Relaxed structures: Im-3m Li(100) on P63mc Ru7B3(10-10)

6 cells of Li(100) on 2 of Ru7B3(10-10), with [01-1] along [0001]; the film is strained by +1.1% and −4.3% in the plane and +3.7% along its normal. The learned potential PET-MAD placed the film on the substrate, for up to three pairs of terminations. DFT then relaxed up to 6 Å on each side of the interface, with the rest of the substrate held and the rest of the film rigid, and the same atoms of each slab alone.

The interface (B24Li42Ru56), relaxed in r2SCAN+rVV10:
122
Lattice="4.6995 0 0 0 14.9073 0 0 0 38.4" pbc="T T F"
Ru 1.922 3.712 7.494
Ru 1.922 11.166 7.494
Ru 4.336 3.729 8.218
Ru 4.336 11.182 8.218
Ru 3.083 1.491 8.627
B 1.013 2.025 8.634
B 1.014 5.42 8.632
Ru 3.076 5.961 8.626
Ru 3.083 8.945 8.627
B 1.013 9.479 8.634
B 1.014 12.874 8.632
Ru 3.076 13.415 8.626
Ru 0.832 -0.001 9.316
Ru 0.832 7.453 9.316
Ru 2.33 3.727 9.954
Ru 2.33 11.181 9.954
B 3.523 7.449 10.072
B 3.523 14.903 10.072
Ru 0.001 2.327 10.56
Ru 0.001 5.122 10.558
Ru 0.001 9.781 10.56
Ru 0.001 12.576 10.558
Ru 2.329 1.396 11.174
Ru 2.326 6.054 11.177
Ru 2.329 8.85 11.174
Ru 2.326 13.508 11.177
B 1.201 3.728 11.709
B 1.201 11.181 11.709
Ru 0.029 0 11.912
Ru 0.029 7.454 11.912
Ru 3.222 3.726 12.54
Ru 3.222 11.179 12.54
B 3.594 1.607 12.871
B 3.594 5.847 12.871
B 3.594 9.06 12.871
B 3.594 13.3 12.871
Ru 0.83 2.366 13.31
Ru 0.83 5.087 13.31
Ru 0.83 9.82 13.31
Ru 0.83 12.541 13.31
Ru 2.355 0 13.54
Ru 2.355 7.454 13.54
Ru 4.695 0 14.654
Ru 4.695 7.454 14.652
Ru 3.179 2.368 14.871
Ru 3.179 5.086 14.87
Ru 3.178 9.821 14.87
Ru 3.179 12.539 14.87
B 1.252 1.6 15.317
B 1.253 5.857 15.318
B 1.251 9.052 15.319
B 1.253 13.309 15.317
Ru 0.842 3.727 15.656
Ru 0.84 11.181 15.656
Ru 2.346 0.002 16.27
Ru 2.351 7.455 16.272
B 3.547 3.73 16.537
B 3.546 11.178 16.537
Ru 4.678 1.393 17.035
Ru 4.672 6.068 17.027
Ru 4.671 8.842 17.027
Ru 4.676 13.517 17.032
Ru 2.316 2.32 17.564
Ru 2.311 5.144 17.564
Ru 2.31 9.766 17.565
Ru 2.314 12.591 17.561
B 1.188 0.001 18.2
B 1.186 7.458 18.192
Ru 4.653 3.734 18.328
Ru 4.649 11.177 18.329
Ru 3.213 0.002 18.847
Ru 3.207 7.456 18.882
B 3.643 2.083 19.191
B 3.62 5.378 19.206
B 3.617 9.534 19.208
B 3.636 12.827 19.191
Ru 0.824 6.02 19.644
Ru 0.822 8.893 19.647
Ru 0.839 1.45 19.671
Ru 0.835 13.459 19.665
Li 2.165 3.73 19.82
Li 2.159 11.181 19.816
Li 4.469 3.829 20.93
Li 4.46 11.103 20.933
Li 3.208 1.267 21.208
Li 3.187 13.664 21.196
Li 3.133 6.084 21.311
Li 3.131 8.835 21.313
Li 0.655 14.892 21.833
Li 0.834 7.452 21.865
Li 1.425 2.59 22.394
Li 1.457 12.295 22.41
Li 1.346 5.178 23.545
Li 1.325 9.734 23.54
Li 3.82 2.489 23.944
Li 3.841 12.509 23.942
Li 3.68 7.476 24.028
Li 1.693 0.031 24.114
Li 3.824 0.034 25.693
Li 1.474 2.518 25.693
Li 3.824 5.003 25.693
Li 1.474 7.487 25.693
Li 3.824 9.972 25.693
Li 1.474 12.457 25.693
Li 1.47 0.037 27.44
Li 3.82 2.522 27.44
Li 1.47 5.007 27.44
Li 3.82 7.491 27.44
Li 1.47 9.976 27.44
Li 3.82 12.46 27.44
Li 3.819 0.043 29.193
Li 1.47 2.527 29.193
Li 3.819 5.012 29.193
Li 1.47 7.496 29.193
Li 3.819 9.981 29.193
Li 1.47 12.465 29.193
Li 1.467 0.046 31.099
Li 3.816 2.531 31.099
Li 1.467 5.016 31.099
Li 3.816 7.5 31.099
Li 1.467 9.985 31.099
Li 3.816 12.469 31.099

The strained slab of Im-3m Li(100) alone (Li42), relaxed in r2SCAN+rVV10:
42
Lattice="4.6995 0 0 0 14.9073 0 0 0 24" pbc="T T F"
Li 1.449 0.058 6.552
Li 3.798 2.543 6.552
Li 1.449 5.027 6.552
Li 3.798 7.512 6.552
Li 1.449 9.997 6.552
Li 3.798 12.481 6.552
Li 3.8 0.056 8.427
Li 1.45 2.54 8.427
Li 3.8 5.025 8.427
Li 1.45 7.509 8.427
Li 3.8 9.994 8.427
Li 1.45 12.478 8.427
Li 1.452 0.052 10.208
Li 3.801 2.536 10.208
Li 1.452 5.021 10.208
Li 3.801 7.505 10.208
Li 1.452 9.99 10.208
Li 3.801 12.475 10.208
Li 3.803 0.049 12
Li 1.453 2.533 12
Li 3.803 5.018 12
Li 1.453 7.502 12
Li 3.803 9.987 12
Li 1.453 12.471 12
Li 1.45 0.052 13.746
Li 3.8 2.537 13.746
Li 1.45 5.021 13.746
Li 3.8 7.506 13.746
Li 1.45 9.99 13.746
Li 3.8 12.475 13.746
Li 3.799 0.057 15.499
Li 1.449 2.542 15.499
Li 3.799 5.027 15.499
Li 1.449 7.511 15.499
Li 3.799 9.996 15.499
Li 1.449 12.48 15.499
Li 1.446 0.061 17.406
Li 3.796 2.546 17.406
Li 1.446 5.03 17.406
Li 3.796 7.515 17.406
Li 1.446 9.999 17.406
Li 3.796 12.484 17.406

The interface (B24Li42Ru56), relaxed in r2SCAN+rVV10:
122
Lattice="4.6995 0 0 0 14.9073 0 0 0 36" pbc="T T F"
Ru 4.494 3.723 6.552
Ru 4.494 11.177 6.552
Ru 3.14 1.412 6.781
B 1.051 2.009 6.811
B 1.043 5.44 6.806
Ru 3.135 6.035 6.777
Ru 3.14 8.865 6.781
B 1.051 9.462 6.811
B 1.043 12.893 6.806
Ru 3.135 13.489 6.777
Ru 0.876 7.452 7.423
Ru 0.876 14.905 7.423
Ru 2.194 3.724 7.699
Ru 2.194 11.177 7.699
B 3.547 7.448 8.203
B 3.547 14.902 8.203
Ru 4.657 2.343 8.718
Ru 4.656 5.108 8.716
Ru 4.657 9.796 8.718
Ru 4.656 12.562 8.716
Ru 2.295 1.428 9.272
Ru 2.293 6.022 9.274
Ru 2.295 8.882 9.272
Ru 2.293 13.476 9.274
B 1.32 3.728 9.675
B 1.32 11.182 9.675
Ru 0.004 0 10.021
Ru 0.004 7.453 10.021
Ru 3.165 3.726 10.661
Ru 3.165 11.18 10.661
B 3.594 1.61 10.949
B 3.594 5.843 10.948
B 3.594 9.064 10.949
B 3.594 13.296 10.948
Ru 0.83 2.366 11.383
Ru 0.83 5.087 11.383
Ru 0.83 9.82 11.383
Ru 0.83 12.541 11.383
Ru 2.355 0 11.613
Ru 2.355 7.454 11.613
Ru 0.005 0 12.724
Ru 0.005 7.454 12.724
Ru 3.189 2.375 12.951
Ru 3.19 5.08 12.951
Ru 3.184 9.824 12.961
Ru 3.184 12.539 12.961
B 1.268 1.598 13.388
B 1.269 5.858 13.389
B 1.25 9.056 13.391
B 1.251 13.307 13.391
Ru 0.85 3.728 13.695
Ru 0.844 11.182 13.712
Ru 2.334 7.466 14.355
Ru 2.335 14.899 14.354
B 3.66 3.728 14.618
B 3.64 11.181 14.62
Ru 4.662 1.388 15.076
Ru 4.662 6.071 15.075
Ru 4.658 8.842 15.099
Ru 4.658 13.523 15.099
Ru 2.314 2.351 15.621
Ru 2.314 5.106 15.62
Ru 2.301 9.822 15.665
Ru 2.302 12.544 15.665
B 1.18 7.463 16.267
B 1.18 14.904 16.267
Ru 4.553 3.729 16.527
Ru 4.584 11.183 16.513
Ru 3.232 0.017 16.94
Ru 3.232 7.442 16.943
B 3.449 2.099 17.492
B 3.449 5.36 17.49
B 3.474 9.567 17.464
B 3.475 12.799 17.465
Ru 0.779 1.479 17.663
Ru 0.78 5.981 17.661
Ru 0.775 8.901 17.721
Ru 0.775 13.466 17.72
Ru 2.133 3.73 17.866
Ru 2.147 11.185 17.968
Li 4.438 11.178 18.974
Li 4.393 3.735 19.069
Li 3.066 8.7 19.359
Li 3.078 13.687 19.352
Li 2.892 1.53 19.531
Li 2.879 5.954 19.517
Li 0.509 0.31 19.893
Li 0.484 7.167 19.881
Li 1.626 3.753 20.54
Li 1.079 9.662 20.517
Li 1.073 12.724 20.485
Li 3.278 11.214 21.244
Li 1.341 1.334 22.422
Li 3.791 3.801 22.371
Li 1.358 6.235 22.415
Li 3.593 8.522 22.398
Li 3.581 13.935 22.389
Li 1.103 11.243 22.889
Li 3.622 1.303 24.339
Li 1.272 3.788 24.339
Li 3.622 6.272 24.339
Li 1.272 8.757 24.339
Li 3.622 11.241 24.339
Li 1.272 13.726 24.339
Li 1.268 1.307 26.085
Li 3.618 3.791 26.085
Li 1.268 6.276 26.085
Li 3.618 8.76 26.085
Li 1.268 11.245 26.085
Li 3.618 13.729 26.085
Li 3.617 1.312 27.838
Li 1.268 3.796 27.838
Li 3.617 6.281 27.838
Li 1.268 8.765 27.838
Li 3.617 11.25 27.838
Li 1.268 13.735 27.838
Li 1.265 1.316 29.744
Li 3.614 3.8 29.744
Li 1.265 6.285 29.744
Li 3.614 8.769 29.744
Li 1.265 11.254 29.744
Li 3.614 13.738 29.744

The interface (B24Li42Ru56), relaxed in r2SCAN+rVV10:
122
Lattice="4.6995 0 0 0 14.9073 0 0 0 38.4" pbc="T T F"
Ru 3.181 1.348 7.59
Ru 3.178 6.097 7.59
Ru 3.181 8.801 7.59
Ru 3.178 13.551 7.59
B 1.238 2.057 7.883
B 1.236 5.39 7.877
B 1.238 9.511 7.883
B 1.236 12.844 7.877
Ru 0.914 7.45 8.184
Ru 0.914 14.904 8.184
Ru 2.284 3.725 8.698
Ru 2.284 11.179 8.698
B 3.606 7.449 9.041
B 3.606 14.902 9.041
Ru 4.648 2.34 9.508
Ru 4.648 5.108 9.507
Ru 4.648 9.794 9.508
Ru 4.648 12.562 9.507
Ru 2.317 1.415 10.069
Ru 2.315 6.034 10.07
Ru 2.317 8.869 10.069
Ru 2.315 13.487 10.07
B 1.246 3.726 10.532
B 1.246 11.18 10.532
Ru 0.02 0 10.865
Ru 0.02 7.453 10.865
Ru 3.187 3.725 11.425
Ru 3.187 11.179 11.425
B 3.599 1.609 11.775
B 3.599 5.843 11.774
B 3.599 9.062 11.775
B 3.599 13.297 11.774
Ru 0.839 2.356 12.195
Ru 0.84 5.098 12.194
Ru 0.839 9.81 12.195
Ru 0.84 12.551 12.194
Ru 2.355 0 12.429
Ru 2.355 7.454 12.429
Ru 0.005 0 13.54
Ru 0.005 7.454 13.54
Ru 3.18 2.366 13.77
Ru 3.18 5.087 13.77
Ru 3.18 9.82 13.77
Ru 3.18 12.541 13.77
B 1.261 1.591 14.216
B 1.262 5.859 14.204
B 1.262 9.047 14.204
B 1.262 13.316 14.215
Ru 0.862 3.725 14.53
Ru 0.862 11.182 14.529
Ru 2.366 0 15.189
Ru 2.351 7.453 15.157
B 3.572 3.74 15.388
B 3.574 11.168 15.388
Ru 4.695 1.387 15.924
Ru 4.666 6.042 15.893
Ru 4.667 8.865 15.893
Ru 4.696 13.519 15.923
Ru 2.349 2.344 16.491
Ru 2.327 5.123 16.535
Ru 2.328 9.785 16.532
Ru 2.351 12.565 16.492
B 1.145 7.452 17.022
B 1.191 0 17.103
Ru 4.66 3.739 17.178
Ru 4.659 11.169 17.179
Ru 3.182 7.453 17.702
Ru 3.223 14.905 17.802
B 3.561 2.153 18.249
B 3.558 12.755 18.257
B 3.362 5.466 18.537
Ru 0.761 5.951 18.48
Ru 0.764 8.957 18.476
B 3.364 9.442 18.535
Ru 0.819 1.497 18.563
Ru 0.82 13.408 18.561
Ru 2.035 3.701 18.814
Ru 2.037 11.206 18.812
Ru 4.328 3.856 19.75
Ru 4.331 11.048 19.75
Li 4.005 7.475 20.222
Li 3.353 1.415 20.257
Li 3.371 13.494 20.276
Li 2.042 5.455 20.677
Li 2.033 9.464 20.68
Li 1.082 14.903 20.708
Li 1.455 2.786 21.448
Li 1.459 12.124 21.44
Li 4.223 5.125 22.081
Li 4.206 9.828 22.105
Li 1.46 7.471 22.415
Li 3.81 0.07 22.645
Li 3.938 2.671 23.501
Li 3.938 12.327 23.479
Li 1.708 4.904 23.869
Li 3.821 7.467 23.906
Li 1.706 10.048 23.872
Li 1.54 14.904 23.88
Li 3.954 0.02 25.635
Li 1.605 2.505 25.635
Li 3.954 4.989 25.635
Li 1.605 7.474 25.635
Li 3.954 9.958 25.635
Li 1.605 12.443 25.635
Li 1.601 0.024 27.381
Li 3.951 2.508 27.381
Li 1.601 4.993 27.381
Li 3.951 7.477 27.381
Li 1.601 9.962 27.381
Li 3.951 12.447 27.381
Li 3.95 0.029 29.134
Li 1.6 2.514 29.134
Li 3.95 4.998 29.134
Li 1.6 7.483 29.134
Li 3.95 9.967 29.134
Li 1.6 12.452 29.134
Li 1.597 0.033 31.041
Li 3.947 2.517 31.041
Li 1.597 5.002 31.041
Li 3.947 7.486 31.041
Li 1.597 9.971 31.041
Li 3.947 12.456 31.041
